Relaxed structures: R-3c Al2O3(01-12) on F-43m BeS(110)

2 cells of Al2O3(01-12) on 3 of BeS(110), with [2-1-10] along [001]; the film is strained by +2.4% and +0.9% in the plane and −1.0% along its normal. The learned potential PET-MAD placed the film on the substrate, for up to three pairs of terminations. DFT then relaxed up to 6 Å on each side of the interface, with the rest of the substrate held and the rest of the film rigid, and the same atoms of each slab alone.

The strained slab of R-3c Al2O3(01-12) alone (40 Al and 60 O atoms), relaxed in r2SCAN+rVV10:
100
Lattice="0 4.8647 0 -10.3196 0 0 0 0 28.8" pbc="T T F"
O -9.447 0.373 6.519
O -4.287 0.373 6.519
O -6.867 1.22 6.519
O -1.708 1.219 6.519
Al -8.548 1.865 6.921
Al -3.388 1.865 6.921
Al -5.968 4.593 6.921
Al -0.808 4.592 6.921
O -10.019 2.97 7.402
O -4.86 2.97 7.401
O -7.439 3.487 7.401
O -2.279 3.487 7.402
Al -6.302 2.03 8.163
Al -1.143 2.03 8.163
Al -8.882 4.427 8.163
Al -3.722 4.427 8.163
O -5.584 0.33 8.629
O -0.425 0.33 8.629
O -8.164 1.263 8.63
O -3.004 1.262 8.629
O -6.393 2.762 9.88
O -1.233 2.762 9.88
O -8.972 3.696 9.879
O -3.812 3.696 9.879
Al -8.219 2.014 10.282
Al -3.059 2.014 10.282
Al -5.639 4.444 10.282
Al -0.479 4.444 10.282
O -7.079 0.528 10.978
O -1.919 0.528 10.977
O -9.66 1.065 10.977
O -4.5 1.065 10.977
Al -5.94 2.017 11.648
Al -0.781 2.017 11.648
Al -8.521 4.442 11.647
Al -3.361 4.442 11.647
O -7.765 2.754 12.006
O -2.605 2.754 12.006
O -5.184 3.704 12.005
O -0.024 3.704 12.005
O -8.615 0.323 13.342
O -3.455 0.323 13.342
O -6.032 1.271 13.342
O -0.872 1.271 13.342
Al -7.856 2.01 13.701
Al -2.696 2.01 13.701
Al -5.274 4.448 13.701
Al -0.115 4.448 13.701
O -9.3 2.957 14.393
O -4.14 2.957 14.393
O -6.722 3.501 14.392
O -1.562 3.501 14.392
Al -5.585 2.01 15.085
Al -0.425 2.01 15.085
Al -8.165 4.449 15.086
Al -3.005 4.449 15.086
O -9.99 0.321 15.445
O -4.83 0.321 15.445
O -7.408 1.271 15.444
O -2.249 1.271 15.444
O -5.679 2.755 16.781
O -0.52 2.755 16.781
O -8.256 3.704 16.78
O -3.097 3.704 16.78
Al -7.499 2.016 17.139
Al -2.339 2.016 17.139
Al -10.081 4.442 17.14
Al -4.921 4.442 17.14
O -6.364 0.525 17.831
O -1.205 0.525 17.831
O -8.946 1.069 17.83
O -3.787 1.069 17.83
Al -5.229 2.015 18.519
Al -0.069 2.015 18.519
Al -7.809 4.444 18.519
Al -2.649 4.444 18.519
O -7.053 2.763 18.913
O -1.894 2.763 18.913
O -9.634 3.695 18.912
O -4.474 3.695 18.912
O -7.865 0.333 20.169
O -2.706 0.333 20.169
O -5.284 1.261 20.169
O -0.125 1.261 20.169
Al -7.146 2.032 20.634
Al -1.986 2.032 20.634
Al -9.726 4.427 20.634
Al -4.566 4.427 20.634
O -8.586 2.97 21.402
O -3.426 2.97 21.402
O -6.006 3.487 21.401
O -0.846 3.487 21.401
Al -10.056 1.864 21.877
Al -4.896 1.864 21.877
Al -7.477 4.594 21.877
Al -2.317 4.594 21.877
O -9.156 0.373 22.282
O -3.996 0.373 22.282
O -6.577 1.221 22.281
O -1.417 1.221 22.281
